Relaxed crystal structures

UCu4Si2 (Cmmm), relaxed in r2SCAN:
{"group": "Cmmm", "cell": {"a": 3.964, "b": 12.912, "c": 3.992}, "sites": [["U", "2a", 0, 0, 0], ["Cu", "4i", 0, 0.3111, 0], ["Cu", "4j", 0, 0.1906, 0.5], ["Si", "4j", 0, 0.4074, 0.5]]}
